Relaxed structures: Cmcm YGe3(010) on Fm-3m Co(100)

2 cells of YGe3(010) on 5 of Co(100), with [10-1] along [01-3]; the film is strained by +0.8% and −2.1% in the plane and +0.6% along its normal. The learned potential PET-MAD placed the film on the substrate, for up to three pairs of terminations. DFT then relaxed up to 6 Å on each side of the interface, with the rest of the substrate held and the rest of the film rigid, and the same atoms of each slab alone.

The interface (35 Co, 24 Ge and 8 Y atoms), relaxed in r2SCAN+rVV10:
67
Lattice="2.4765 4.953 0 -4.953 2.4765 0 0 0 44.8" pbc="T T F"
Co 0 0 6.866
Co -2.477 2.477 6.866
Co 0 2.477 6.866
Co -2.477 4.953 6.866
Co 0 4.953 6.866
Co -1.238 1.238 8.617
Co -3.715 3.715 8.617
Co -1.238 3.715 8.617
Co 1.238 3.715 8.617
Co -1.238 6.191 8.617
Co 0 0 10.368
Co -2.477 2.477 10.368
Co 0 2.477 10.368
Co -2.477 4.953 10.368
Co 0 4.953 10.368
Co -1.238 1.238 12.119
Co -3.715 3.715 12.119
Co -1.238 3.715 12.119
Co 1.238 3.715 12.119
Co -1.238 6.191 12.119
Co -2.477 2.476 13.849
Co -0.003 0.004 13.862
Co 0.003 2.471 13.862
Co -0.004 4.949 13.862
Co -2.473 4.956 13.862
Co -1.259 1.252 15.598
Co -3.695 3.699 15.598
Co -1.255 3.694 15.595
Co 1.238 3.714 15.617
Co -1.222 6.21 15.595
Co -0.022 0.029 17.268
Co 0.021 2.445 17.268
Co -0.033 4.928 17.269
Co -2.445 4.976 17.269
Co -2.477 2.475 17.394
Ge -1.386 0.852 19.169
Ge -0.854 3.559 19.176
Ge -3.568 4.097 19.169
Ge -1.623 6.343 19.175
Y -2.476 2.474 21.484
Y 1.239 3.712 21.463
Ge 0.001 1.236 22.491
Ge -1.238 4.95 22.476
Ge -0.618 3.093 24.056
Ge -1.857 6.808 24.056
Y -3.094 4.33 25.047
Y 0.62 5.568 25.047
Ge -0.001 1.235 27.305
Ge -2.475 2.47 27.334
Ge 1.239 3.708 27.334
Ge -1.239 4.95 27.305
Ge 0.002 1.232 29.776
Ge -2.477 2.475 29.804
Ge 1.238 3.713 29.804
Ge -1.236 4.946 29.776
Y -0.617 3.09 32.063
Y -1.855 6.804 32.063
Ge -3.094 4.33 33.051
Ge 0.621 5.568 33.051
Ge -2.474 2.474 34.64
Ge 1.24 3.712 34.64
Y 0.002 1.232 35.571
Y -1.236 4.947 35.571
Ge -0.595 3.1 38.033
Ge -3.093 4.324 38.025
Ge 0.622 5.562 38.025
Ge -1.833 6.815 38.033

The strained slab of Cmcm YGe3(010) alone (24 Ge and 8 Y atoms), relaxed in r2SCAN+rVV10:
32
Lattice="2.4765 4.953 0 -4.953 2.4765 0 0 0 32" pbc="T T F"
Ge -3.912 1.999 6.129
Ge -0.284 3.207 6.126
Ge -0.413 1.085 7.359
Ge -1.66 4.828 7.359
Y -2.487 2.474 8.924
Y 1.218 3.708 8.926
Ge 0.012 1.241 9.964
Ge -1.228 4.96 9.964
Ge -0.614 3.098 11.502
Ge -1.852 6.813 11.502
Y -3.09 4.335 12.493
Y 0.625 5.573 12.493
Ge 0.004 1.241 14.751
Ge -2.471 2.475 14.78
Ge 1.244 3.713 14.78
Ge -1.234 4.955 14.751
Ge 0.007 1.237 17.222
Ge -2.472 2.481 17.25
Ge 1.242 3.719 17.25
Ge -1.231 4.952 17.222
Y -0.612 3.095 19.509
Y -1.85 6.81 19.509
Ge -3.089 4.335 20.497
Ge 0.626 5.573 20.497
Ge -2.47 2.479 22.086
Ge 1.245 3.717 22.086
Y 0.007 1.238 23.017
Y -1.231 4.953 23.017
Ge -0.591 3.106 25.479
Ge -3.088 4.33 25.471
Ge 0.627 5.568 25.471
Ge -1.829 6.82 25.479

The interface (35 Co, 24 Ge and 8 Y atoms), relaxed in r2SCAN+rVV10:
67
Lattice="2.4765 4.953 0 -4.953 2.4765 0 0 0 44.8" pbc="T T F"
Co 0 0 7.088
Co -2.477 2.477 7.088
Co 0 2.477 7.088
Co -2.477 4.953 7.088
Co 0 4.953 7.088
Co -1.238 1.238 8.839
Co -3.715 3.715 8.839
Co -1.238 3.715 8.839
Co 1.238 3.715 8.839
Co -1.238 6.191 8.839
Co 0 0 10.59
Co -2.477 2.477 10.59
Co 0 2.477 10.59
Co -2.477 4.953 10.59
Co 0 4.953 10.59
Co -1.238 1.238 12.341
Co -3.715 3.715 12.341
Co -1.238 3.715 12.341
Co 1.238 3.715 12.341
Co -1.238 6.191 12.341
Co -2.468 2.483 14.083
Co -0.008 2.469 14.083
Co -2.484 4.961 14.083
Co 0 4.952 14.064
Co -2.468 7.421 14.083
Co -1.266 1.211 15.837
Co -3.714 3.714 15.825
Co -1.209 3.74 15.837
Co 1.216 3.741 15.841
Co -1.214 6.162 15.841
Co -0.016 2.44 17.461
Co -4.92 2.461 17.47
Co -2.458 2.51 17.46
Co -2.507 4.966 17.47
Co 0.002 4.951 17.813
Ge 1.146 3.377 19.237
Ge -1.143 6.525 19.236
Ge -0.902 1.153 19.252
Ge -1.571 3.796 19.251
Ge -0.691 0.838 21.724
Ge -3.387 1.752 21.697
Ge 0.921 3.188 21.697
Ge -1.774 4.104 21.724
Y -3.709 3.708 23.98
Y 0.005 4.947 23.98
Ge -1.233 2.472 24.968
Ge -2.471 6.187 24.968
Ge -0.615 0.616 26.556
Ge -1.854 4.331 26.556
Y -3.091 1.853 27.547
Y 0.624 3.091 27.547
Ge -1.236 2.473 29.805
Ge -3.711 3.708 29.834
Ge 0.004 4.946 29.834
Ge -2.474 6.188 29.805
Ge -1.233 2.47 32.276
Ge -3.712 3.713 32.304
Ge 0.002 4.952 32.304
Ge -2.471 6.184 32.276
Y -0.612 0.613 34.542
Y -1.851 4.328 34.542
Ge -3.089 1.854 35.522
Ge 0.626 3.092 35.522
Ge -3.709 3.709 37.221
Ge 0.005 4.948 37.221
Y -1.233 2.474 37.8
Y -2.471 6.188 37.8

The strained slab of Cmcm YGe3(010) alone (24 Ge and 8 Y atoms), relaxed in r2SCAN+rVV10:
32
Lattice="2.4765 4.953 0 -4.953 2.4765 0 0 0 32" pbc="T T F"
Ge -0.609 0.597 6.713
Ge -3.086 1.836 6.673
Ge 0.628 3.074 6.673
Ge -1.848 4.312 6.713
Ge -0.607 0.599 9.206
Ge -3.083 1.837 9.154
Ge 0.632 3.076 9.154
Ge -1.846 4.314 9.206
Y -3.703 3.695 11.483
Y 0.012 4.933 11.483
Ge -1.227 2.458 12.472
Ge -2.465 6.173 12.472
Ge -0.609 0.602 14.059
Ge -1.847 4.317 14.059
Y -3.085 1.839 15.05
Y 0.63 3.077 15.05
Ge -1.229 2.459 17.308
Ge -3.704 3.694 17.338
Ge 0.011 4.932 17.338
Ge -2.467 6.174 17.308
Ge -1.226 2.456 19.779
Ge -3.706 3.699 19.808
Ge 0.009 4.938 19.808
Ge -2.465 6.17 19.779
Y -0.606 0.599 22.045
Y -1.844 4.314 22.045
Ge -3.082 1.84 23.025
Ge 0.632 3.078 23.025
Ge -3.703 3.696 24.724
Ge 0.012 4.934 24.724
Y -1.226 2.459 25.303
Y -2.465 6.174 25.303
